Relaxed crystal structures

AgFeS2 (Pmc21), relaxed in r2SCAN:
{"group": "Pmc2_1", "cell": {"a": 3.745, "b": 6.858, "c": 6.473}, "sites": [["Fe", "2a", 0, 0.1619, 0], ["Ag", "2b", 0.5, 0.6754, 0.0138], ["S", "2a", 0, 0.1297, 0.3434], ["S", "2b", 0.5, 0.6778, 0.4014]]}

Ag2FeSnS4 (I-42m), relaxed in HSE06:
{"group": "I-42m", "cell": {"a": 5.587, "c": 11.98}, "sites": [["Ag", "4d", 0, 0.5, 0.25], ["Fe", "2a", 0, 0, 0], ["Sn", "2b", 0, 0, 0.5], ["S", "8i", 0.2469, 0.2469, 0.1134]]}

Ag5Fe3Al2S10 (C222), relaxed in r2SCAN:
{"group": "C222", "cell": {"a": 26.21, "b": 5.628, "c": 5.7}, "sites": [["Fe", "2a", 0, 0, 0], ["Fe", "4e", 0.598, 0, 0], ["Al", "4f", 0.6998, 0, 0.5], ["Ag", "2c", 0.5, 0, 0.5], ["Ag", "4f", 0.1023, 0, 0.5], ["Ag", "4e", 0.1995, 0, 0], ["S", "8l", 0.0503, 0.2437, 0.2109], ["S", "8l", 0.1499, 0.7049, 0.2494], ["S", "4k", 0.25, 0.25, 0.2926]]}

Ag5Fe3Al2S10 (C2), relaxed in r2SCAN:
{"group": "C2", "cell": {"a": 5.603, "b": 26.096, "c": 5.747, "beta": 89.97}, "sites": [["Al", "2a", 0, 0, 0], ["Fe", "2a", 0, 0.5992, 0], ["Fe", "2b", 0, 0.6993, 0.5], ["Fe", "2b", 0, 0.2997, 0.5], ["Al", "2a", 0, 0.401, 0], ["Ag", "2b", 0, 0.5008, 0.5], ["Ag", "2b", 0, 0.1042, 0.5], ["Ag", "2a", 0, 0.2007, 0], ["Ag", "2a", 0, 0.7982, 0], ["Ag", "2b", 0, 0.8957, 0.5], ["S", "4c", 0.2395, 0.0508, 0.2157], ["S", "4c", 0.7007, 0.1505, 0.2458], ["S", "4c", 0.2499, 0.2493, 0.2979], ["S", "4c", 0.7564, 0.9492, 0.2144], ["S", "4c", 0.2945, 0.8493, 0.2434]]}
